Relaxed structures from a DFT study of interstitial Cl at the 1/2⟨110⟩ edge dislocation in Cu (Fm-3m)

They can include metastable forms and reference structures, such as a clean host or a free molecule. Learned potentials proposed many of the starting structures, and made any amorphous part.

The host after the guest has left (Cu744), relaxed in PBEsol with the first 506 atoms held:
744
Lattice="39.2928 0 0 0.0652 24.6673 2.1821 0 0 8.7284" pbc="T T T"
Cu 5.089 1.185 0.643
Cu 7.713 1.241 0.63
Cu 12.999 1.242 0.629
Cu 15.63 1.194 0.639
Cu 10.354 1.254 0.627
Cu 18.799 7.198 0.646
Cu 20.872 0.974 0.684
Cu 39.145 0.963 0.687
Cu 2.47 1.083 0.664
Cu 18.251 1.096 0.66
Cu 4.413 7.314 0.707
Cu 16.393 7.328 0.745
Cu 6.801 7.376 0.841
Cu 14.007 7.36 0.882
Cu 9.194 7.347 0.952
Cu 11.606 7.337 0.968
Cu 11.69 3.262 1.247
Cu 1.09 3.043 1.344
Cu 19.637 3.057 1.338
Cu 3.714 3.163 1.313
Cu 6.355 3.248 1.277
Cu 14.358 3.248 1.267
Cu 17.007 3.177 1.303
Cu 9.016 3.266 1.251
Cu 25.071 9.005 1.345
Cu 27.552 8.967 1.328
Cu 30.038 8.955 1.322
Cu 32.524 8.962 1.328
Cu 35.009 8.998 1.342
Cu 22.25 2.94 1.364
Cu 37.776 2.931 1.367
Cu 22.6 9.085 1.366
Cu 37.483 9.075 1.36
Cu 0.648 9.191 1.385
Cu 20.147 9.207 1.397
Cu 3.089 9.328 1.43
Cu 17.708 9.346 1.448
Cu 5.526 9.432 1.498
Cu 15.269 9.433 1.52
Cu 0.508 15.44 1.487
Cu 20.303 15.45 1.482
Cu 2.964 15.559 1.514
Cu 5.437 15.64 1.531
Cu 15.375 15.643 1.532
Cu 17.848 15.568 1.511
Cu 7.921 15.679 1.546
Cu 12.893 15.679 1.548
Cu 10.399 9.442 1.607
Cu 12.832 9.444 1.587
Cu 7.966 9.455 1.571
Cu 10.407 15.689 1.554
Cu 10.356 5.27 1.825
Cu 13.034 5.269 1.841
Cu 4.961 5.233 1.935
Cu 15.742 5.24 1.909
Cu 7.671 5.276 1.856
Cu 21.044 5.02 2.031
Cu 38.989 5.01 2.039
Cu 2.3 5.124 2.001
Cu 18.425 5.138 1.986
Cu 28.745 4.833 2.072
Cu 31.298 4.831 2.073
Cu 23.625 4.925 2.056
Cu 26.189 4.862 2.068
Cu 33.853 4.858 2.071
Cu 36.414 4.918 2.061
Cu 23.883 11.112 2.106
Cu 36.209 11.102 2.103
Cu 21.429 11.22 2.137
Cu 38.665 11.208 2.132
Cu 1.818 11.341 2.164
Cu 18.982 11.357 2.171
Cu 4.266 11.46 2.203
Cu 6.72 11.522 2.248
Cu 16.533 11.468 2.212
Cu 1.288 23.669 2.191
Cu 19.561 23.681 2.189
Cu 3.9 23.779 2.171
Cu 16.947 23.789 2.17
Cu 6.506 23.856 2.16
Cu 9.114 23.892 2.158
Cu 11.727 23.894 2.159
Cu 14.338 23.862 2.16
Cu 9.175 11.532 2.286
Cu 11.625 11.528 2.291
Cu 14.078 11.518 2.26
Cu 1.626 17.575 2.27
Cu 19.193 17.585 2.266
Cu 4.123 17.67 2.273
Cu 6.636 17.729 2.274
Cu 14.188 17.732 2.275
Cu 16.699 17.677 2.273
Cu 9.154 17.755 2.276
Cu 11.671 17.755 2.277
Cu 3.779 1.138 2.835
Cu 6.399 1.22 2.817
Cu 14.316 1.224 2.814
Cu 16.941 1.15 2.831
Cu 9.031 1.251 2.81
Cu 11.678 1.251 2.809
Cu 24.998 6.94 2.784
Cu 27.512 6.899 2.781
Cu 30.03 6.886 2.78
Cu 32.547 6.896 2.782
Cu 35.064 6.934 2.784
Cu 22.495 7.017 2.787
Cu 37.572 7.008 2.784
Cu 0.765 7.115 2.794
Cu 20.02 7.13 2.805
Cu 3.209 7.248 2.841
Cu 1.16 1.023 2.858
Cu 19.562 1.036 2.854
Cu 17.591 7.269 2.869
Cu 0.561 13.357 2.907
Cu 20.244 13.369 2.907
Cu 3.01 13.484 2.937
Cu 17.794 13.494 2.938
Cu 5.608 7.36 2.953
Cu 15.2 7.36 2.996
Cu 5.47 13.57 2.965
Cu 7.936 13.607 2.993
Cu 10.403 13.612 3.007
Cu 12.869 13.604 2.997
Cu 15.334 13.572 2.97
Cu 2.738 19.674 3.008
Cu 18.099 19.684 3.009
Cu 5.306 19.753 2.991
Cu 7.864 19.8 2.985
Cu 10.417 19.815 2.985
Cu 12.971 19.803 2.987
Cu 15.529 19.76 2.993
Cu 12.81 7.347 3.118
Cu 7.995 7.365 3.088
Cu 10.399 7.336 3.155
Cu 7.683 3.263 3.444
Cu 10.353 3.264 3.428
Cu 13.026 3.259 3.437
Cu 20.946 2.996 3.534
Cu 39.077 2.984 3.539
Cu 2.4 3.104 3.512
Cu 18.324 3.12 3.504
Cu 5.032 3.214 3.477
Cu 15.685 3.222 3.467
Cu 23.833 9.04 3.537
Cu 26.311 8.982 3.518
Cu 28.795 8.958 3.506
Cu 31.281 8.956 3.506
Cu 33.767 8.975 3.517
Cu 36.248 9.031 3.533
Cu 23.549 2.892 3.555
Cu 36.479 2.884 3.558
Cu 21.371 9.142 3.562
Cu 38.715 9.129 3.553
Cu 1.87 9.259 3.587
Cu 18.926 9.278 3.602
Cu 4.307 9.389 3.643
Cu 14.05 9.445 3.74
Cu 16.489 9.4 3.664
Cu 6.747 9.452 3.719
Cu 1.733 15.503 3.684
Cu 19.077 15.513 3.68
Cu 4.199 15.605 3.705
Cu 16.613 15.611 3.704
Cu 6.678 15.664 3.721
Cu 9.164 15.687 3.733
Cu 11.65 15.686 3.735
Cu 14.135 15.665 3.723
Cu 1.356 21.648 3.703
Cu 19.487 21.659 3.703
Cu 3.956 21.751 3.683
Cu 6.545 21.821 3.673
Cu 14.296 21.827 3.674
Cu 16.885 21.76 3.683
Cu 9.128 21.856 3.671
Cu 11.711 21.858 3.672
Cu 9.183 9.448 3.778
Cu 11.615 9.441 3.786
Cu 9.018 5.274 4.016
Cu 11.693 5.269 4.009
Cu 17.093 5.196 4.133
Cu 6.315 5.265 4.074
Cu 14.385 5.262 4.051
Cu 24.909 4.889 4.246
Cu 35.132 4.884 4.25
Cu 22.338 4.968 4.228
Cu 37.699 4.961 4.234
Cu 0.993 5.065 4.204
Cu 19.741 5.077 4.194
Cu 3.622 5.183 4.154
Cu 27.468 4.844 4.253
Cu 30.021 4.828 4.255
Cu 32.575 4.841 4.255
Cu 37.438 11.149 4.3
Cu 22.654 11.16 4.304
Cu 0.595 11.273 4.329
Cu 20.205 11.288 4.336
Cu 5.203 23.822 4.347
Cu 15.642 23.831 4.346
Cu 7.809 23.879 4.34
Cu 10.42 23.897 4.341
Cu 13.033 23.882 4.341
Cu 3.041 11.406 4.365
Cu 17.758 11.419 4.373
Cu 5.492 11.499 4.407
Cu 15.305 11.501 4.418
Cu 20.87 23.62 4.383
Cu 39.272 23.609 4.384
Cu 2.595 23.727 4.363
Cu 18.253 23.739 4.361
Cu 7.948 11.531 4.452
Cu 10.4 11.53 4.475
Cu 12.851 11.526 4.461
Cu 2.872 17.626 4.455
Cu 17.949 17.636 4.453
Cu 5.379 17.704 4.455
Cu 7.895 17.745 4.457
Cu 12.93 17.747 4.459
Cu 15.445 17.709 4.456
Cu 10.413 17.758 4.459
Cu 20.872 0.974 5.048
Cu 2.47 1.083 5.029
Cu 18.251 1.096 5.024
Cu 5.089 1.185 5.007
Cu 7.713 1.241 4.994
Cu 12.999 1.242 4.993
Cu 15.63 1.194 5.003
Cu 10.354 1.254 4.991
Cu 26.254 6.915 4.964
Cu 28.771 6.889 4.962
Cu 31.288 6.888 4.963
Cu 33.806 6.911 4.966
Cu 23.744 6.974 4.967
Cu 36.32 6.966 4.966
Cu 21.253 7.069 4.975
Cu 38.819 7.058 4.969
Cu 1.993 7.179 4.992
Cu 18.799 7.198 5.011
Cu 39.145 0.963 5.051
Cu 4.413 7.314 5.071
Cu 16.393 7.328 5.109
Cu 21.467 13.3 5.072
Cu 38.631 13.289 5.072
Cu 1.784 13.423 5.105
Cu 19.02 13.436 5.105
Cu 4.239 13.533 5.133
Cu 16.565 13.54 5.136
Cu 6.801 7.376 5.206
Cu 14.007 7.36 5.246
Cu 6.703 13.594 5.162
Cu 9.17 13.612 5.185
Cu 11.636 13.61 5.187
Cu 14.101 13.593 5.167
Cu 1.447 19.623 5.204
Cu 19.391 19.634 5.205
Cu 4.023 19.717 5.18
Cu 16.812 19.727 5.182
Cu 6.586 19.781 5.169
Cu 9.141 19.811 5.166
Cu 11.694 19.812 5.167
Cu 14.249 19.785 5.171
Cu 9.194 7.347 5.316
Cu 11.606 7.337 5.332
Cu 6.355 3.248 5.641
Cu 14.358 3.248 5.632
Cu 9.016 3.266 5.615
Cu 11.69 3.262 5.612
Cu 22.25 2.94 5.728
Cu 37.776 2.931 5.731
Cu 1.09 3.043 5.708
Cu 19.637 3.057 5.702
Cu 3.714 3.163 5.677
Cu 17.007 3.177 5.668
Cu 25.071 9.005 5.709
Cu 27.552 8.967 5.693
Cu 30.038 8.955 5.686
Cu 32.524 8.962 5.692
Cu 35.009 8.998 5.707
Cu 22.6 9.085 5.73
Cu 37.483 9.075 5.724
Cu 0.648 9.191 5.75
Cu 20.147 9.207 5.761
Cu 3.089 9.328 5.794
Cu 17.708 9.346 5.812
Cu 20.303 15.45 5.846
Cu 5.526 9.432 5.862
Cu 15.269 9.433 5.884
Cu 7.966 9.455 5.936
Cu 0.508 15.44 5.851
Cu 2.964 15.559 5.878
Cu 5.437 15.64 5.896
Cu 15.375 15.643 5.896
Cu 17.848 15.568 5.875
Cu 7.921 15.679 5.91
Cu 10.407 15.689 5.918
Cu 12.893 15.679 5.912
Cu 2.658 21.703 5.874
Cu 18.184 21.713 5.874
Cu 5.251 21.791 5.859
Cu 7.837 21.843 5.854
Cu 13.003 21.847 5.855
Cu 15.589 21.798 5.86
Cu 10.42 21.861 5.854
Cu 10.399 9.442 5.971
Cu 12.832 9.444 5.951
Cu 7.671 5.276 6.22
Cu 10.356 5.27 6.189
Cu 13.034 5.268 6.205
Cu 18.425 5.138 6.35
Cu 4.961 5.233 6.299
Cu 15.742 5.24 6.273
Cu 28.745 4.833 6.436
Cu 31.298 4.831 6.437
Cu 23.625 4.925 6.421
Cu 26.189 4.862 6.432
Cu 33.853 4.858 6.435
Cu 36.414 4.918 6.425
Cu 21.044 5.02 6.395
Cu 38.989 5.01 6.403
Cu 2.3 5.124 6.365
Cu 23.883 11.112 6.471
Cu 36.209 11.102 6.468
Cu 21.429 11.22 6.501
Cu 38.665 11.208 6.496
Cu 1.818 11.341 6.528
Cu 18.982 11.357 6.535
Cu 3.9 23.779 6.536
Cu 16.947 23.789 6.534
Cu 6.506 23.856 6.524
Cu 9.114 23.892 6.523
Cu 11.727 23.894 6.523
Cu 14.338 23.862 6.525
Cu 4.266 11.46 6.567
Cu 6.72 11.522 6.612
Cu 9.175 11.532 6.65
Cu 14.078 11.518 6.624
Cu 16.533 11.468 6.577
Cu 1.626 17.575 6.634
Cu 19.193 17.585 6.631
Cu 4.123 17.67 6.637
Cu 6.636 17.729 6.638
Cu 14.188 17.732 6.639
Cu 16.699 17.677 6.637
Cu 9.154 17.755 6.641
Cu 11.671 17.755 6.642
Cu 1.288 23.669 6.555
Cu 19.561 23.681 6.553
Cu 11.625 11.528 6.655
Cu 24.998 6.94 7.148
Cu 27.512 6.899 7.145
Cu 30.03 6.886 7.144
Cu 32.547 6.896 7.146
Cu 35.064 6.934 7.148
Cu 37.572 7.008 7.148
Cu 1.16 1.023 7.222
Cu 19.562 1.036 7.218
Cu 3.779 1.138 7.199
Cu 6.399 1.22 7.181
Cu 14.316 1.224 7.178
Cu 16.941 1.15 7.195
Cu 9.031 1.251 7.173
Cu 11.678 1.251 7.173
Cu 22.495 7.017 7.151
Cu 0.765 7.115 7.157
Cu 20.02 7.13 7.168
Cu 3.209 7.248 7.204
Cu 17.591 7.269 7.233
Cu 5.608 7.36 7.316
Cu 0.561 13.357 7.271
Cu 20.244 13.369 7.271
Cu 3.01 13.484 7.302
Cu 17.794 13.494 7.303
Cu 5.47 13.57 7.33
Cu 15.334 13.572 7.334
Cu 7.864 19.8 7.349
Cu 10.417 19.815 7.349
Cu 15.2 7.36 7.36
Cu 7.936 13.607 7.357
Cu 10.403 13.612 7.371
Cu 12.869 13.604 7.362
Cu 2.738 19.674 7.372
Cu 18.099 19.684 7.374
Cu 5.306 19.753 7.355
Cu 12.971 19.803 7.351
Cu 15.529 19.76 7.357
Cu 10.399 7.336 7.519
Cu 12.809 7.347 7.482
Cu 7.995 7.365 7.452
Cu 5.032 3.214 7.841
Cu 15.685 3.222 7.83
Cu 7.683 3.263 7.808
Cu 10.353 3.264 7.792
Cu 13.026 3.259 7.801
Cu 23.549 2.892 7.919
Cu 36.479 2.884 7.921
Cu 20.946 2.996 7.898
Cu 39.077 2.984 7.902
Cu 2.4 3.104 7.875
Cu 18.324 3.12 7.868
Cu 23.833 9.04 7.901
Cu 26.311 8.982 7.882
Cu 28.795 8.958 7.869
Cu 31.281 8.956 7.869
Cu 33.767 8.975 7.881
Cu 36.248 9.031 7.896
Cu 21.371 9.142 7.926
Cu 38.715 9.129 7.917
Cu 1.87 9.259 7.951
Cu 18.926 9.278 7.965
Cu 4.307 9.389 8.007
Cu 16.489 9.4 8.028
Cu 1.733 15.503 8.049
Cu 19.077 15.513 8.045
Cu 3.956 21.751 8.048
Cu 6.545 21.821 8.037
Cu 14.296 21.827 8.038
Cu 16.885 21.76 8.048
Cu 9.128 21.856 8.036
Cu 11.711 21.858 8.036
Cu 9.183 9.448 8.142
Cu 14.05 9.445 8.104
Cu 6.747 9.452 8.083
Cu 4.199 15.605 8.07
Cu 16.613 15.611 8.069
Cu 6.678 15.664 8.086
Cu 9.164 15.687 8.098
Cu 11.65 15.686 8.099
Cu 14.135 15.665 8.088
Cu 1.356 21.648 8.067
Cu 19.487 21.659 8.067
Cu 11.615 9.441 8.15
Cu 6.315 5.265 8.438
Cu 9.018 5.274 8.38
Cu 11.693 5.269 8.373
Cu 14.385 5.262 8.414
Cu 3.622 5.183 8.518
Cu 17.093 5.196 8.497
Cu 27.468 4.844 8.616
Cu 30.021 4.828 8.618
Cu 32.575 4.841 8.619
Cu 24.909 4.889 8.609
Cu 35.132 4.884 8.613
Cu 22.338 4.968 8.592
Cu 37.699 4.961 8.597
Cu 0.993 5.065 8.568
Cu 19.741 5.077 8.558
Cu 37.438 11.149 8.663
Cu 22.654 11.16 8.668
Cu 0.595 11.273 8.693
Cu 20.205 11.288 8.699
Cu 3.041 11.406 8.729
Cu 17.758 11.419 8.737
Cu 20.87 23.62 8.748
Cu 39.272 23.609 8.749
Cu 2.595 23.727 8.727
Cu 18.253 23.739 8.725
Cu 5.203 23.822 8.711
Cu 15.642 23.831 8.711
Cu 7.809 23.879 8.705
Cu 10.42 23.897 8.706
Cu 13.033 23.882 8.706
Cu 5.492 11.499 8.771
Cu 7.948 11.531 8.816
Cu 10.4 11.53 8.839
Cu 12.851 11.526 8.825
Cu 15.305 11.501 8.782
Cu 2.872 17.626 8.82
Cu 17.949 17.636 8.818
Cu 5.379 17.704 8.82
Cu 7.895 17.745 8.822
Cu 12.93 17.747 8.823
Cu 15.445 17.709 8.821
Cu 10.413 17.758 8.824
Cu 26.254 6.915 9.328
Cu 28.771 6.889 9.326
Cu 31.288 6.888 9.327
Cu 33.806 6.911 9.329
Cu 23.744 6.974 9.331
Cu 36.32 6.966 9.33
Cu 21.253 7.069 9.338
Cu 38.819 7.058 9.332
Cu 1.993 7.179 9.356
Cu 21.467 13.3 9.436
Cu 38.631 13.289 9.437
Cu 1.784 13.423 9.47
Cu 19.02 13.436 9.47
Cu 4.239 13.533 9.498
Cu 16.565 13.54 9.501
Cu 6.703 13.594 9.527
Cu 9.17 13.612 9.549
Cu 14.101 13.593 9.532
Cu 4.023 19.717 9.545
Cu 16.812 19.727 9.546
Cu 6.586 19.781 9.534
Cu 9.141 19.811 9.531
Cu 11.694 19.812 9.532
Cu 14.249 19.785 9.536
Cu 11.636 13.61 9.552
Cu 1.447 19.623 9.568
Cu 19.391 19.634 9.57
Cu 2.658 21.703 10.239
Cu 18.184 21.713 10.239
Cu 5.251 21.791 10.224
Cu 7.837 21.843 10.218
Cu 13.003 21.847 10.22
Cu 15.589 21.798 10.224
Cu 10.42 21.861 10.219
Cu 31.319 0.75 0.716
Cu 26.095 0.787 0.714
Cu 28.706 0.751 0.715
Cu 33.928 0.782 0.715
Cu 23.486 0.863 0.704
Cu 36.533 0.855 0.705
Cu 27.433 2.8 1.384
Cu 30.016 2.783 1.385
Cu 32.599 2.797 1.386
Cu 35.184 2.846 1.381
Cu 24.846 2.852 1.379
Cu 25.18 15.215 1.361
Cu 34.923 15.206 1.369
Cu 22.742 15.311 1.433
Cu 37.361 15.303 1.439
Cu 28.846 17.306 1.909
Cu 31.259 17.299 1.915
Cu 26.448 17.281 2.003
Cu 33.654 17.268 2.018
Cu 28.811 11.034 2.053
Cu 31.277 11.031 2.053
Cu 33.744 11.046 2.074
Cu 26.345 11.054 2.075
Cu 24.061 17.325 2.142
Cu 36.041 17.319 2.157
Cu 21.651 17.459 2.234
Cu 38.456 17.452 2.242
Cu 27.431 23.405 2.244
Cu 30.076 23.391 2.247
Cu 32.718 23.4 2.244
Cu 24.802 23.458 2.234
Cu 35.344 23.451 2.233
Cu 37.963 23.55 2.213
Cu 22.181 23.559 2.213
Cu 25.142 13.148 2.825
Cu 27.597 13.119 2.78
Cu 30.048 13.114 2.762
Cu 32.5 13.112 2.783
Cu 34.956 13.138 2.827
Cu 30.013 0.746 2.897
Cu 24.791 0.82 2.892
Cu 27.4 0.765 2.897
Cu 32.625 0.761 2.898
Cu 35.23 0.814 2.893
Cu 22.18 0.915 2.877
Cu 37.838 0.906 2.879
Cu 22.69 13.236 2.87
Cu 37.408 13.226 2.871
Cu 0.149 19.568 3.039
Cu 20.692 19.578 3.041
Cu 23.332 19.458 3.097
Cu 36.809 19.451 3.09
Cu 26.036 19.384 3.179
Cu 28.736 19.375 3.227
Cu 31.407 19.37 3.224
Cu 34.111 19.375 3.17
Cu 26.4 15.2 3.505
Cu 28.835 15.202 3.453
Cu 31.267 15.197 3.456
Cu 33.703 15.189 3.512
Cu 26.14 2.821 3.565
Cu 28.724 2.787 3.567
Cu 31.308 2.786 3.568
Cu 33.891 2.817 3.567
Cu 36.143 15.245 3.589
Cu 23.96 15.253 3.582
Cu 21.523 15.38 3.642
Cu 38.58 15.371 3.648
Cu 22.107 21.536 3.732
Cu 38.033 21.528 3.73
Cu 24.744 21.429 3.768
Cu 27.4 21.386 3.798
Cu 30.074 21.382 3.809
Cu 32.747 21.379 3.796
Cu 35.399 21.422 3.765
Cu 27.644 17.294 4.128
Cu 30.053 17.307 4.081
Cu 32.459 17.282 4.139
Cu 27.578 11.041 4.244
Cu 30.044 11.031 4.231
Cu 32.511 11.035 4.244
Cu 25.113 11.076 4.272
Cu 34.977 11.068 4.271
Cu 25.255 17.288 4.256
Cu 34.846 17.278 4.272
Cu 22.862 17.388 4.379
Cu 37.243 17.383 4.39
Cu 0.389 17.517 4.444
Cu 20.428 17.526 4.438
Cu 26.114 23.425 4.423
Cu 28.751 23.395 4.428
Cu 31.4 23.392 4.428
Cu 34.033 23.419 4.423
Cu 23.491 23.503 4.406
Cu 36.653 23.496 4.406
Cu 28.823 13.116 4.949
Cu 26.37 13.128 4.983
Cu 31.274 13.112 4.95
Cu 33.728 13.119 4.986
Cu 23.915 13.184 5.031
Cu 36.183 13.174 5.032
Cu 31.319 0.749 5.08
Cu 26.095 0.787 5.078
Cu 28.706 0.751 5.079
Cu 33.928 0.782 5.079
Cu 23.486 0.863 5.068
Cu 36.534 0.855 5.069
Cu 22.004 19.517 5.247
Cu 38.132 19.508 5.243
Cu 24.679 19.411 5.32
Cu 35.466 19.403 5.31
Cu 27.389 19.376 5.392
Cu 30.071 19.374 5.41
Cu 32.756 19.367 5.386
Cu 30.051 15.202 5.629
Cu 27.433 2.8 5.748
Cu 30.016 2.782 5.749
Cu 32.599 2.797 5.75
Cu 35.184 2.846 5.745
Cu 24.845 2.852 5.743
Cu 25.18 15.216 5.726
Cu 27.618 15.198 5.655
Cu 32.484 15.189 5.66
Cu 34.923 15.206 5.733
Cu 22.742 15.311 5.797
Cu 37.361 15.303 5.803
Cu 23.423 21.477 5.932
Cu 36.718 21.47 5.929
Cu 20.795 21.599 5.898
Cu 39.343 21.589 5.898
Cu 26.069 21.399 5.967
Cu 28.736 21.382 5.989
Cu 31.412 21.378 5.987
Cu 34.076 21.391 5.964
Cu 28.846 17.305 6.273
Cu 31.258 17.299 6.279
Cu 28.811 11.034 6.417
Cu 31.277 11.031 6.417
Cu 33.744 11.046 6.439
Cu 26.345 11.054 6.439
Cu 26.448 17.282 6.368
Cu 33.654 17.268 6.383
Cu 24.061 17.325 6.506
Cu 36.041 17.319 6.521
Cu 21.651 17.459 6.598
Cu 38.456 17.452 6.607
Cu 27.431 23.405 6.609
Cu 30.076 23.39 6.611
Cu 32.718 23.4 6.609
Cu 24.802 23.458 6.598
Cu 35.344 23.451 6.598
Cu 37.963 23.55 6.577
Cu 22.181 23.559 6.577
Cu 27.597 13.119 7.145
Cu 30.048 13.114 7.127
Cu 32.5 13.112 7.147
Cu 22.18 0.916 7.241
Cu 37.838 0.906 7.243
Cu 25.142 13.148 7.189
Cu 34.956 13.139 7.191
Cu 22.69 13.236 7.235
Cu 37.408 13.226 7.235
Cu 30.013 0.746 7.261
Cu 24.791 0.82 7.256
Cu 27.4 0.764 7.261
Cu 32.624 0.761 7.262
Cu 35.23 0.813 7.258
Cu 0.149 19.568 7.403
Cu 20.692 19.578 7.405
Cu 26.037 19.384 7.544
Cu 34.109 19.375 7.535
Cu 23.333 19.458 7.462
Cu 36.808 19.451 7.454
Cu 28.733 19.375 7.589
Cu 31.409 19.37 7.587
Cu 28.835 15.202 7.817
Cu 31.267 15.197 7.82
Cu 26.14 2.821 7.929
Cu 28.724 2.787 7.931
Cu 31.308 2.786 7.932
Cu 33.891 2.817 7.931
Cu 26.4 15.2 7.869
Cu 33.703 15.19 7.876
Cu 23.96 15.253 7.946
Cu 36.143 15.245 7.953
Cu 21.523 15.38 8.007
Cu 38.58 15.371 8.012
Cu 24.744 21.429 8.132
Cu 35.399 21.422 8.129
Cu 22.107 21.536 8.096
Cu 38.033 21.528 8.095
Cu 27.401 21.386 8.163
Cu 30.074 21.38 8.172
Cu 32.746 21.379 8.16
Cu 30.052 17.308 8.445
Cu 27.644 17.294 8.492
Cu 32.459 17.282 8.503
Cu 27.578 11.041 8.608
Cu 30.044 11.031 8.596
Cu 32.511 11.035 8.608
Cu 25.113 11.077 8.637
Cu 34.977 11.068 8.635
Cu 25.255 17.288 8.62
Cu 34.846 17.278 8.636
Cu 22.862 17.388 8.743
Cu 37.243 17.383 8.755
Cu 0.39 17.517 8.808
Cu 20.428 17.526 8.802
Cu 26.115 23.425 8.787
Cu 28.752 23.394 8.792
Cu 31.399 23.391 8.792
Cu 34.033 23.419 8.787
Cu 23.491 23.503 8.77
Cu 36.653 23.495 8.77
Cu 26.37 13.128 9.347
Cu 28.823 13.116 9.313
Cu 31.274 13.112 9.314
Cu 33.728 13.119 9.35
Cu 23.915 13.184 9.395
Cu 36.183 13.174 9.396
Cu 22.004 19.517 9.611
Cu 38.132 19.508 9.607
Cu 24.679 19.411 9.684
Cu 32.755 19.367 9.75
Cu 35.466 19.403 9.675
Cu 27.39 19.376 9.756
Cu 30.071 19.374 9.774
Cu 27.618 15.199 10.019
Cu 30.051 15.202 9.994
Cu 32.484 15.189 10.024
Cu 26.069 21.399 10.331
Cu 34.075 21.391 10.328
Cu 23.423 21.477 10.296
Cu 36.718 21.47 10.293
Cu 20.795 21.599 10.263
Cu 39.343 21.589 10.262
Cu 28.736 21.383 10.352
Cu 31.411 21.378 10.351
